Relaxed point defects in GaTaO4 (Pnc2)

Each is one defect in a periodic cell, named by the atoms that it adds and removes. Nearby atoms may have rearranged, and its site needn't be the most stable one. Unless it was free, the lattice is the bulk crystal's, which may come from another functional.

Cd in place of one Ga atom (CdGa15O64Ta16, charge -1), loosely relaxed in r2SCAN:
96
Lattice="0 9.2737 -5.5755 0 9.2737 5.5755 9.8709 0 -5.5755" pbc="T T T"
O 8.917 8.136 -9.501
Ta 7.412 9.263 -9.159
Ga 9.866 11.612 -8.338
O 8.242 5.889 -8.032
O 6.536 7.992 -8.022
O 8.256 10.534 -8.014
O 9.02 3.384 -6.822
O 4.057 8.033 -6.822
O 8.987 8.014 -6.791
O 5.814 10.516 -6.788
O 8.997 12.643 -6.801
Ta 7.393 6.959 -6.387
Ta 7.397 11.571 -6.375
Ga 4.934 9.264 -5.553
Ga 9.866 13.915 -5.59
O 6.542 3.593 -5.301
O 8.246 5.666 -5.277
O 3.318 10.327 -5.261
O 6.557 12.875 -5.275
O 8.237 14.945 -5.274
O 8.075 1.152 -5.154
O 1.797 8.122 -5.154
O 6.565 8.229 -5.245
O 8.252 10.312 -5.24
O 4.069 3.579 -4.053
O 5.803 5.697 -4.054
O 8.993 8.189 -4.059
O 9.007 3.566 -4.032
O 4.121 8.261 -3.986
O 5.855 10.353 -4.019
O 4.061 12.83 -4.049
O 8.996 12.856 -4.036
O 5.811 14.994 -4.05
O 0.955 10.414 -3.926
Ta 7.384 4.6 -3.644
Ta 2.487 4.676 -3.643
Ta 2.46 9.284 -3.584
Ta 7.422 9.253 -3.572
Ta 2.472 13.896 -3.617
Ta 7.399 13.927 -3.616
Ga 4.948 2.32 -2.827
Ga 0.005 6.936 -2.762
Ga 9.835 6.899 -2.825
Ga 4.924 6.956 -2.827
Ga 4.942 11.581 -2.798
Ga 4.93 16.242 -2.798
O 3.355 1.298 -2.492
O 6.572 3.327 -2.49
O 1.662 3.446 -2.495
O 8.21 5.827 -2.494
O 3.301 5.948 -2.49
O 6.519 7.977 -2.492
O 8.293 10.54 -2.458
O 6.551 12.644 -2.508
O 1.63 12.659 -2.457
O 3.321 15.178 -2.507
O 1.616 8.015 -2.439
O 3.336 10.556 -2.447
O 8.853 7.899 -1.427
O 4.106 3.411 -1.278
O 5.766 5.863 -1.278
O 4.068 12.661 -1.255
O 5.803 15.161 -1.255
O 0.874 5.905 -1.227
O 4.058 8.031 -1.211
O 0.885 10.534 -1.217
O 5.815 10.515 -1.247
O 0.852 15.163 -1.247
Ta 2.528 2.356 -0.831
Ta 7.343 6.92 -0.829
Ta 2.475 6.979 -0.801
Ta 2.478 11.589 -0.811
Ta 7.405 11.599 -0.848
Ta 2.467 16.224 -0.847
Ga 0.005 4.634 -0.016
Ga 4.935 4.637 -0.016
Ga 0 9.274 -0.006
Ga 4.938 9.285 0.022
Ga 4.936 13.911 -0.036
O 1.633 3.603 0.301
O 3.313 5.674 0.301
O 1.618 8.236 0.336
O 6.552 8.223 0.314
O 3.305 10.319 0.33
O 1.625 12.882 0.298
O 3.329 14.955 0.275
O 0.875 5.693 1.539
O 0.878 10.36 1.515
O 0.864 14.982 1.544
O 4.015 8.197 1.558
O 5.752 10.288 1.589
Ta 2.448 9.297 2.004
Ga 0.036 11.649 2.75
O 1.58 8.008 3.116
O 1.021 10.647 4.146
Cd 0.001 9.274 5.427

Cd in place of one Ga atom (CdGa15O64Ta16, charge +1), loosely relaxed in r2SCAN:
96
Lattice="0 9.2737 -5.5755 0 9.2737 5.5755 9.8709 0 -5.5755" pbc="T T T"
O 9.381 8.686 -9.285
Ta 7.293 9.43 -9.199
Ga 9.757 11.627 -8.222
O 8.297 5.999 -8.094
O 6.621 8.029 -8.083
O 8.151 10.585 -7.979
O 8.996 3.41 -6.842
O 4.078 8.047 -6.836
O 9.042 7.998 -6.757
O 5.767 10.568 -6.79
O 8.948 12.674 -6.753
Ta 7.43 6.974 -6.387
Ta 7.354 11.597 -6.316
Ga 4.94 9.293 -5.614
Ga 9.857 13.942 -5.566
Ga 4.935 13.911 -5.544
O 6.528 3.579 -5.32
O 8.257 5.654 -5.291
O 6.553 8.237 -5.279
O 8.092 1.142 -5.202
O 1.776 8.13 -5.203
O 3.215 10.31 -5.239
O 8.234 10.32 -5.228
O 6.558 12.912 -5.217
O 8.256 15.004 -5.228
O 4.063 3.595 -4.086
O 5.809 5.682 -4.086
O 8.973 8.183 -4.055
O 4.048 12.806 -4.051
O 5.82 15.017 -4.05
O 8.992 3.512 -4.025
O 4.138 8.163 -3.976
O 5.796 10.324 -4.045
O 8.988 12.895 -4.023
Ta 7.38 4.584 -3.662
Ta 2.491 4.694 -3.663
O 0.482 9.852 -3.718
Ta 2.578 9.117 -3.625
Ta 7.396 9.244 -3.586
Ta 2.476 13.868 -3.57
Ta 7.392 13.955 -3.569
Ga 9.836 6.872 -2.855
Ga 4.911 2.423 -2.801
Ga 4.962 6.853 -2.798
Ga 4.902 11.554 -2.805
Ga 4.966 16.269 -2.805
Ga 0.112 6.922 -2.647
O 3.363 1.316 -2.502
O 6.555 3.367 -2.466
O 1.669 3.475 -2.502
O 8.202 5.801 -2.5
O 3.317 5.908 -2.465
O 6.512 7.96 -2.499
O 3.249 10.518 -2.509
O 8.288 10.529 -2.479
O 1.573 12.547 -2.521
O 6.527 12.631 -2.512
O 3.343 15.19 -2.513
O 1.719 7.963 -2.403
O 8.862 7.826 -1.443
O 4.105 3.447 -1.262
O 5.767 5.828 -1.262
O 5.792 10.5 -1.261
O 4.011 12.664 -1.307
O 0.877 15.133 -1.269
O 5.858 15.155 -1.307
O 0.922 5.875 -1.179
O 4.103 7.979 -1.213
O 0.827 10.547 -1.189
Ta 7.396 11.614 -0.89
Ta 2.473 16.207 -0.89
Ta 2.536 2.393 -0.849
Ta 7.336 6.885 -0.847
Ta 2.438 11.574 -0.813
Ta 2.516 6.953 -0.74
Ga 4.935 13.91 -0.084
Ga 0.013 4.608 0.008
Ga -0.001 9.274 0.033
Ga 4.93 9.256 -0.038
O 1.611 3.542 0.344
O 1.635 8.229 0.348
O 6.65 8.238 0.339
O 3.315 10.311 0.296
O 1.612 12.894 0.284
O 3.342 14.969 0.254
O 3.31 5.636 0.359
O 4.071 8.227 1.533
O 0.897 10.369 1.512
O 0.879 15.037 1.55
O 0.882 5.655 1.551
O 5.732 10.385 1.597
Ta 2.471 9.308 1.99
Ga 0.034 11.677 2.718
O 1.583 8.017 3.095
O 1.019 10.714 4.115
Cd 0.001 9.28 5.195

Cd in place of one Ga atom (CdGa15O64Ta16, charge +3), loosely relaxed in r2SCAN:
96
Lattice="0 9.2737 -5.5755 0 9.2737 5.5755 9.8709 0 -5.5755" pbc="T T T"
O 8.986 8.285 -9.514
Ta 7.388 9.261 -9.034
O 8.27 5.935 -8.036
O 6.536 7.975 -7.979
O 8.26 10.559 -7.93
Ga 9.813 11.691 -7.895
O 8.997 3.394 -6.793
O 5.833 5.865 -6.81
O 4.048 8.021 -6.849
O 8.995 8.018 -6.8
O 5.799 10.502 -6.835
O 8.917 12.715 -6.645
Ta 7.444 6.925 -6.364
Ta 7.318 11.568 -6.289
Ga 4.981 9.235 -5.67
O 6.573 3.573 -5.311
O 8.278 5.589 -5.253
O 6.596 8.223 -5.265
O 3.274 10.256 -5.156
O 8.26 10.323 -5.213
O 6.523 12.896 -5.225
O 8.254 14.99 -5.227
O 1.891 8.137 -5.057
O 8.256 1.377 -5.038
O 9.45 2.079 -4.59
O 4.082 3.556 -4.097
O 8.978 8.154 -4.078
O 5.833 10.329 -4.063
O 4.015 12.823 -4.106
O 9.112 3.377 -3.958
O 5.778 5.661 -4.019
O 4.334 8.05 -4.045
O 8.995 12.877 -3.96
O 5.799 15.011 -4.033
Ta 7.276 4.632 -3.667
Ta 2.497 4.64 -3.628
Ta 7.425 9.213 -3.582
Ta 2.44 13.883 -3.61
Ta 7.418 13.989 -3.633
Ta 2.872 8.992 -3.501
Ga 4.949 2.324 -2.853
Ga 9.839 6.867 -2.854
Ga 4.891 11.587 -2.92
Ga 0.016 6.996 -2.806
Ga 4.916 16.219 -2.789
Ga 4.984 6.831 -2.708
O 3.365 1.272 -2.473
O 6.59 3.326 -2.478
O 1.676 3.413 -2.472
O 8.236 5.742 -2.522
O 3.31 5.919 -2.48
O 6.541 7.936 -2.481
O 1.603 8.058 -2.463
O 3.297 10.567 -2.513
O 1.605 12.594 -2.472
O 6.507 12.651 -2.544
O 3.299 15.153 -2.49
O 8.3 10.515 -2.448
O 8.864 7.869 -1.475
O 3.985 8.135 -1.403
O 1.013 1.367 -1.341
O 4.121 3.399 -1.282
O 0.897 5.951 -1.279
O 4.09 12.618 -1.311
O 5.773 5.874 -1.213
O 0.916 10.487 -1.231
O 5.855 10.457 -1.235
O 0.848 15.162 -1.227
Ta 7.314 11.687 -1.048
Ta 2.571 2.323 -0.803
Ta 7.369 6.943 -0.812
Ta 2.464 6.981 -0.8
Ta 2.538 11.578 -0.783
Ta 2.46 16.19 -0.832
Ga 0.073 4.69 -0.142
Ga 4.914 13.88 -0.094
Ga 4.906 4.641 0.006
Ga 0 9.258 0.018
Ga 4.961 9.266 0.03
Ga 0.02 13.946 0.075
O 1.618 3.58 0.288
O 3.288 5.694 0.309
O 1.62 8.219 0.347
O 6.666 8.309 0.323
O 3.338 10.298 0.333
O 1.628 12.849 0.295
O 3.337 14.925 0.266
O 0.829 5.627 1.521
O 4.056 8.179 1.499
O 0.904 10.327 1.54
O 0.899 14.994 1.547
O 5.83 10.309 1.566
Ta 2.47 9.262 2.014
Ga 0.063 11.614 2.765
O 1.58 7.982 3.128
Cd 0.084 9.125 5.379

Cd in place of one Ga atom (CdGa15O64Ta16, atomic moments summing to 0.9 μB), relaxed in r2SCAN:
96
Lattice="0 9.2737 -5.5755 0 9.2737 5.5755 9.8709 0 -5.5755" pbc="T T T"
O 8.925 8.162 -9.531
Ta 7.354 9.312 -9.15
Ga 9.858 11.619 -8.335
O 8.247 5.902 -8.043
O 6.545 7.987 -8.039
O 8.253 10.543 -8.02
O 9.015 3.38 -6.821
O 4.069 8.025 -6.825
O 8.99 8.016 -6.816
O 5.822 10.521 -6.813
O 8.992 12.655 -6.805
Ta 7.396 6.95 -6.387
Ta 7.401 11.584 -6.369
Ga 4.95 9.27 -5.584
Ga 9.866 13.92 -5.589
O 6.546 3.602 -5.287
O 3.324 5.673 -5.287
O 8.253 5.67 -5.273
O 6.569 8.231 -5.258
O 3.323 10.313 -5.263
O 6.556 12.878 -5.269
O 8.24 14.958 -5.271
O 8.059 1.158 -5.151
O 1.81 8.117 -5.152
O 8.255 10.314 -5.248
O 8.995 8.194 -4.056
O 4.06 12.828 -4.051
O 5.812 14.995 -4.051
O 4.063 3.578 -4.045
O 9.01 3.571 -4.026
O 5.81 5.699 -4.045
O 4.14 8.244 -3.987
O 5.846 10.35 -4.033
O 0.946 10.388 -3.96
O 8.989 12.856 -4.04
Ta 7.396 4.614 -3.63
Ta 2.477 4.663 -3.63
Ta 2.521 9.233 -3.576
Ta 7.42 9.257 -3.583
Ta 2.474 13.897 -3.614
Ta 7.398 13.926 -3.613
Ga 4.936 2.34 -2.81
Ga 0.012 6.93 -2.76
Ga 4.938 6.936 -2.809
Ga 9.854 6.91 -2.829
Ga 4.94 11.583 -2.808
Ga 4.931 16.239 -2.807
O 3.343 1.292 -2.485
O 6.569 3.342 -2.485
O 1.651 3.408 -2.487
O 3.304 5.933 -2.485
O 8.221 5.867 -2.485
O 6.531 7.984 -2.484
O 8.279 10.544 -2.462
O 3.325 10.561 -2.467
O 1.625 12.644 -2.47
O 6.544 12.649 -2.503
O 3.328 15.172 -2.503
O 1.618 8.005 -2.447
O 8.887 7.942 -1.391
O 4.097 3.407 -1.263
O 5.776 5.867 -1.262
O 4.059 12.662 -1.253
O 5.811 15.159 -1.252
O 0.88 5.893 -1.23
O 4.05 8.027 -1.236
O 0.881 10.53 -1.245
O 5.801 10.523 -1.25
O 0.857 15.165 -1.247
Ta 7.392 11.609 -0.85
Ta 2.478 16.214 -0.85
Ta 2.53 2.349 -0.819
Ta 7.342 6.928 -0.817
Ta 2.471 6.966 -0.795
Ta 2.474 11.598 -0.813
Ga 0.006 4.629 -0.015
Ga 4.935 4.637 -0.001
Ga 0 9.274 -0.018
Ga 4.922 9.278 -0.007
Ga 4.936 13.911 -0.026
O 1.63 3.59 0.303
O 3.314 5.67 0.307
O 1.616 8.235 0.327
O 6.548 8.235 0.314
O 3.301 10.318 0.317
O 1.617 12.878 0.302
O 0.882 5.693 1.535
O 4.025 8.201 1.543
O 0.877 10.357 1.518
O 0.862 14.978 1.549
O 5.732 10.303 1.589
Ta 2.45 9.295 1.992
Ga 0.018 11.639 2.747
O 1.594 8.003 3.111
O 0.99 10.604 4.178
Cd -0.001 9.277 5.508

Cd in place of one Ga atom (CdGa15O64Ta16, charge +2, atomic moments summing to 0.9 μB), loosely relaxed in r2SCAN:
96
Lattice="0 9.2737 -5.5755 0 9.2737 5.5755 9.8709 0 -5.5755" pbc="T T T"
O 8.85 7.997 -9.567
Ta 7.195 9.403 -9.144
Ga 9.87 11.606 -8.364
O 6.53 7.983 -8.056
O 8.263 10.515 -8.064
O 8.261 5.87 -8.042
O 8.998 8.001 -6.854
O 4.023 8.056 -6.872
O 5.869 10.494 -6.86
O 9.056 3.294 -6.805
O 8.995 12.646 -6.834
Ta 7.379 6.951 -6.405
Ta 7.416 11.581 -6.386
Ga 4.922 9.277 -5.609
Ga 9.863 13.925 -5.627
Ga 4.911 13.831 -5.482
O 3.325 5.723 -5.319
O 8.275 5.691 -5.271
O 6.568 8.226 -5.259
O 3.311 10.348 -5.297
O 8.27 10.29 -5.26
O 8.144 14.837 -5.344
O 9.014 16.873 -5.31
O 8.071 1.05 -5.169
O 6.579 3.634 -5.249
O 1.742 8.192 -5.206
O 6.551 12.818 -5.241
O 4.087 3.652 -4.079
O 4.102 8.297 -4.054
O 9.007 3.6 -4.019
O 5.845 5.765 -3.993
O 9.009 8.179 -3.961
O 5.846 10.349 -4.017
O 0.903 10.401 -3.978
O 4.079 12.795 -4.025
O 8.988 12.851 -4.048
O 5.81 14.978 -4.036
Ta 2.477 4.716 -3.671
Ta 7.44 4.692 -3.615
Ta 2.419 9.297 -3.604
Ta 7.429 9.295 -3.631
Ta 2.501 13.858 -3.611
Ta 7.392 13.895 -3.592
Ga 4.874 7.039 -2.913
Ga 4.959 2.469 -2.84
Ga 4.934 11.546 -2.762
Ga 4.883 16.265 -2.834
Ga 0.084 6.828 -2.657
O 3.457 1.361 -2.55
O 6.61 3.394 -2.485
O 1.668 3.477 -2.517
O 3.316 5.961 -2.504
O 3.316 10.543 -2.459
O 6.577 12.601 -2.467
O 1.612 12.663 -2.466
O 3.288 15.181 -2.513
O 8.245 6.019 -2.411
O 1.627 8.004 -2.447
O 6.636 8.017 -2.396
O 8.331 10.46 -2.407
O 4.147 3.426 -1.269
O 4.093 8.002 -1.269
O 0.879 10.532 -1.284
O 4.061 12.653 -1.263
O 0.782 15.234 -1.28
O 5.805 15.158 -1.254
O 5.701 5.796 -1.183
O 0.923 5.857 -1.218
O 5.799 10.522 -1.215
Ta 2.583 2.375 -0.896
Ta 2.44 16.254 -0.86
Ta 7.133 6.853 -0.826
Ta 2.502 6.97 -0.775
Ta 2.454 11.595 -0.819
Ta 7.38 11.603 -0.808
Ga 0.033 9.272 -0.075
Ga 0.024 4.58 -0.035
Ga 4.851 9.27 -0.023
Ga 4.925 13.912 -0.047
O 1.649 3.531 0.279
O 3.328 5.653 0.313
O 1.615 8.225 0.334
O 6.485 8.221 0.343
O 3.276 10.326 0.327
O 1.62 12.917 0.271
O 0.87 10.398 1.401
O 0.909 5.628 1.452
O 3.978 8.244 1.541
O 5.708 10.408 1.544
O 0.841 15.004 1.517
Ta 2.4 9.383 2.051
Ga 0.074 6.815 2.582
Ga 0.049 11.653 2.688
O 1.514 8.005 3.092
O 1.197 10.529 3.869
Cd 0.067 9.517 5.261
